Relaxed structures: Pd(111) on SiO2(0001) (quartz structure)

The metal film is strained to fit the substrate, and the learned potential PET-MAD placed it. DFT then relaxed the substrate's upper half and the film's two nearest planes, with the rest of the film rigid.

The substrate's slab alone (72 O and 36 Si atoms), relaxed in r2SCAN+rVV10:
108
Lattice="-4.8728 8.4399 0 -9.7456 0 0 0 0 34.3724" pbc="T T F"
O -9.951 3.939 5.5
O -5.078 3.939 5.5
O -12.387 8.159 5.5
O -7.515 8.159 5.5
O -7.899 2.287 5.584
O -3.026 2.287 5.584
O -10.335 6.507 5.584
O -5.462 6.507 5.584
O -9.962 0.677 5.731
O -5.089 0.677 5.731
O -12.398 4.896 5.731
O -7.525 4.896 5.731
Si -8.489 3.673 6.124
Si -3.616 3.673 6.124
Si -10.925 7.893 6.124
Si -6.052 7.893 6.124
Si -8.427 0.877 6.151
Si -3.554 0.877 6.151
Si -10.864 5.097 6.151
Si -5.991 5.097 6.151
O -8.633 3.557 7.739
O -3.76 3.557 7.739
O -11.069 7.777 7.739
O -6.196 7.777 7.739
O -8.295 0.825 7.778
O -3.422 0.825 7.778
O -10.732 5.045 7.778
O -5.859 5.045 7.778
Si -9.812 4.088 8.711
Si -4.939 4.088 8.711
Si -12.248 8.308 8.711
Si -7.375 8.308 8.711
O -10.775 2.926 9.27
O -5.902 2.926 9.27
O -13.211 7.146 9.27
O -8.338 7.146 9.27
O -6.67 0.557 9.984
O -1.797 0.557 9.984
O -9.106 4.777 9.984
O -4.233 4.777 9.984
Si -6.011 1.922 10.525
Si -1.138 1.922 10.525
Si -8.447 6.142 10.525
Si -3.575 6.142 10.525
O -9.405 1.703 11.128
O -4.532 1.703 11.128
O -11.841 5.923 11.128
O -6.968 5.923 11.128
O -6.96 2.487 11.708
O -2.087 2.487 11.708
O -9.397 6.707 11.708
O -4.524 6.707 11.708
Si -8.44 2.261 12.306
Si -3.567 2.261 12.306
Si -10.877 6.481 12.306
Si -6.004 6.481 12.306
O -8.932 3.669 12.927
O -4.059 3.669 12.927
O -11.368 7.889 12.927
O -6.495 7.889 12.927
O -8.433 1.137 13.474
O -3.561 1.137 13.474
O -10.87 5.357 13.474
O -5.997 5.357 13.474
Si -9.93 4.202 14.089
Si -5.057 4.202 14.089
Si -12.366 8.422 14.089
Si -7.493 8.422 14.089
O -10.777 2.94 14.622
O -5.905 2.94 14.622
O -13.214 7.16 14.622
O -8.341 7.16 14.622
O -6.703 0.588 15.357
O -1.831 0.588 15.357
O -9.14 4.808 15.357
O -4.267 4.808 15.357
Si -6.163 2.003 15.905
Si -1.29 2.003 15.905
Si -8.599 6.223 15.905
Si -3.726 6.223 15.905
O -9.749 1.682 16.839
O -4.877 1.682 16.839
O -12.186 5.902 16.839
O -7.313 5.902 16.839
O -7.207 2.772 16.874
O -2.334 2.772 16.874
O -9.643 6.992 16.874
O -4.77 6.992 16.874
Si -9.64 1.601 18.464
Si -4.767 1.601 18.464
Si -7.186 2.949 18.487
Si -2.313 2.949 18.487
Si -12.076 5.821 18.464
Si -7.203 5.821 18.464
Si -9.622 7.169 18.487
Si -4.75 7.169 18.487
O -9.046 0.174 18.89
O -4.173 0.174 18.89
O -11.482 4.394 18.89
O -6.61 4.394 18.89
O -8.683 2.767 19.025
O -3.81 2.767 19.025
O -11.119 6.987 19.025
O -6.246 6.987 19.025
O -6.226 1.814 19.113
O -1.354 1.814 19.113
O -8.663 6.034 19.113
O -3.79 6.034 19.113

The strained film alone (52 Pd atoms), relaxed in r2SCAN+rVV10:
52
Lattice="-4.8728 8.4399 0 -9.7456 0 0 0 0 34.3724" pbc="T T F"
Pd -4.483 0.128 21.29
Pd -1.859 0.777 21.29
Pd -8.981 1.426 21.29
Pd -6.357 2.076 21.29
Pd -3.733 2.725 21.29
Pd -10.855 3.374 21.29
Pd -8.231 4.023 21.29
Pd -5.607 4.673 21.29
Pd -12.729 5.322 21.29
Pd -10.105 5.971 21.29
Pd -7.481 6.62 21.29
Pd -4.857 7.269 21.29
Pd -11.979 7.919 21.29
Pd -5.983 0.561 23.603
Pd -3.36 1.21 23.603
Pd -10.481 1.859 23.603
Pd -7.858 2.508 23.603
Pd -5.234 3.157 23.603
Pd -2.61 3.807 23.603
Pd -9.732 4.456 23.603
Pd -7.108 5.105 23.603
Pd -4.484 5.754 23.603
Pd -11.606 6.404 23.603
Pd -8.982 7.053 23.603
Pd -6.358 7.702 23.603
Pd -13.48 8.351 23.603
Pd -0.361 0.346 25.886
Pd -7.482 0.995 25.886
Pd -4.859 1.644 25.886
Pd -2.235 2.293 25.886
Pd -9.357 2.943 25.886
Pd -6.733 3.592 25.886
Pd -4.109 4.241 25.886
Pd -11.231 4.89 25.886
Pd -8.607 5.54 25.886
Pd -5.983 6.189 25.886
Pd -13.105 6.838 25.886
Pd -10.481 7.487 25.886
Pd -7.857 8.136 25.886
Pd -4.484 0.129 28.133
Pd -1.86 0.779 28.133
Pd -8.982 1.428 28.133
Pd -6.358 2.077 28.133
Pd -3.734 2.726 28.133
Pd -10.856 3.376 28.133
Pd -8.232 4.025 28.133
Pd -5.608 4.674 28.133
Pd -12.73 5.323 28.133
Pd -10.106 5.972 28.133
Pd -7.482 6.622 28.133
Pd -4.859 7.271 28.133
Pd -11.98 7.92 28.133
